Relaxed structures from a DFT study of AlHCl adsorbed on Al/Ni-terminated NiAl(110)

They can include metastable forms and reference structures, such as a clean host or a free molecule. Learned potentials proposed many of the starting structures, and made any amorphous part.

A slab (Al33ClHNi32), relaxed in rev-vdW-DF2 with the first 32 atoms held:
67
Lattice="9.9787 0 0 -3.3262 9.408 0 0 0 22.5" pbc="T T F"
Ni 0 0 6
Al 2.495 0 6
Ni 4.989 0 6
Al 7.484 0 6
Al -0.832 2.352 6
Ni 1.663 2.352 6
Al 4.158 2.352 6
Ni 6.652 2.352 6
Ni -1.663 4.704 6
Al 0.832 4.704 6
Ni 3.326 4.704 6
Al 5.821 4.704 6
Al -2.495 7.056 6
Ni 0 7.056 6
Al 2.495 7.056 6
Ni 4.989 7.056 6
Al 0.832 1.176 8.037
Ni 3.326 1.176 8.037
Al 5.821 1.176 8.037
Ni 8.316 1.176 8.037
Ni 0 3.528 8.037
Al 2.495 3.528 8.037
Ni 4.989 3.528 8.037
Al 7.484 3.528 8.037
Al -0.832 5.88 8.037
Ni 1.663 5.88 8.037
Al 4.158 5.88 8.037
Ni 6.653 5.88 8.037
Ni -1.663 8.232 8.037
Al 0.832 8.232 8.037
Ni 3.326 8.232 8.037
Al 5.821 8.232 8.037
Ni 1.661 2.353 10.034
Ni 6.636 2.359 10.036
Al 0.829 4.704 10.042
Ni 3.339 4.691 10.036
Ni -0.005 7.063 10.03
Ni -3.318 9.406 10.03
Ni 1.665 9.407 10.034
Al 4.159 9.406 10.042
Al 2.501 0.009 10.051
Al 4.153 2.346 10.064
Al -0.831 2.351 10.05
Al 5.831 4.718 10.09
Ni 8.296 4.713 10.07
Ni 5.005 7.041 10.071
Al 7.477 7.046 10.088
Al 2.493 7.056 10.05
Ni 8.322 1.146 11.966
Ni 3.321 1.169 11.993
Ni 0.022 3.533 11.97
Ni 4.981 3.516 12.036
Ni 1.632 5.876 11.966
Ni -1.632 8.276 11.963
Ni 3.323 8.254 11.97
Al 7.536 3.458 12.11
Al -0.811 5.884 12.146
Al 4.074 5.906 12.11
Al 5.818 8.253 12.146
Al 0.833 1.181 12.176
Al 5.822 1.179 12.176
Al 2.497 3.53 12.176
Ni 6.677 5.915 12.204
Al 0.836 8.235 12.176
H 6.822 6.12 13.737
Al 5.746 4.599 13.948
Cl 5.619 4.42 16.041

A slab (Al33ClHNi32), relaxed in rev-vdW-DF2 with the first 32 atoms held:
67
Lattice="9.9787 0 0 -3.3262 9.408 0 0 0 22.5" pbc="T T F"
Ni 0 0 6
Al 2.495 0 6
Ni 4.989 0 6
Al 7.484 0 6
Al -0.832 2.352 6
Ni 1.663 2.352 6
Al 4.158 2.352 6
Ni 6.652 2.352 6
Ni -1.663 4.704 6
Al 0.832 4.704 6
Ni 3.326 4.704 6
Al 5.821 4.704 6
Al -2.495 7.056 6
Ni 0 7.056 6
Al 2.495 7.056 6
Ni 4.989 7.056 6
Al 0.832 1.176 8.037
Ni 3.326 1.176 8.037
Al 5.821 1.176 8.037
Ni 8.316 1.176 8.037
Ni 0 3.528 8.037
Al 2.495 3.528 8.037
Ni 4.989 3.528 8.037
Al 7.484 3.528 8.037
Al -0.832 5.88 8.037
Ni 1.663 5.88 8.037
Al 4.158 5.88 8.037
Ni 6.653 5.88 8.037
Ni -1.663 8.232 8.037
Al 0.832 8.232 8.037
Ni 3.326 8.232 8.037
Al 5.821 8.232 8.037
Ni 0.002 0.002 10.036
Al 2.485 0.007 10.037
Al 7.479 0.01 10.037
Ni 1.662 2.349 10.036
Ni 6.64 2.353 10.037
Al 0.82 4.705 10.037
Ni 3.321 4.7 10.034
Ni 8.31 4.715 10.037
Ni 4.991 7.062 10.034
Al 4.157 2.358 10.058
Al 9.132 2.363 10.053
Al 5.815 4.708 10.063
Al 2.504 7.05 10.056
Ni 0.001 7.087 10.082
Al 7.477 7.054 10.057
Ni 1.635 9.397 10.082
Ni 3.264 1.176 11.989
Ni 8.277 1.185 11.971
Ni 4.98 3.538 11.988
Ni -0.022 3.561 11.971
Ni 1.659 5.826 11.952
Ni 6.64 5.886 11.987
Ni -1.685 8.289 11.986
Ni 3.375 8.254 11.952
Al 0.765 1.222 12.137
Al 5.787 1.186 12.168
Al 2.485 3.518 12.173
Al 7.467 3.54 12.167
Al -0.852 5.908 12.169
Al 4.151 5.885 12.164
Al 0.934 8.159 12.247
Al 5.827 8.245 12.173
Al -0.691 9.301 13.937
H 0.742 8.296 14.008
Cl 2.058 0.267 15.93
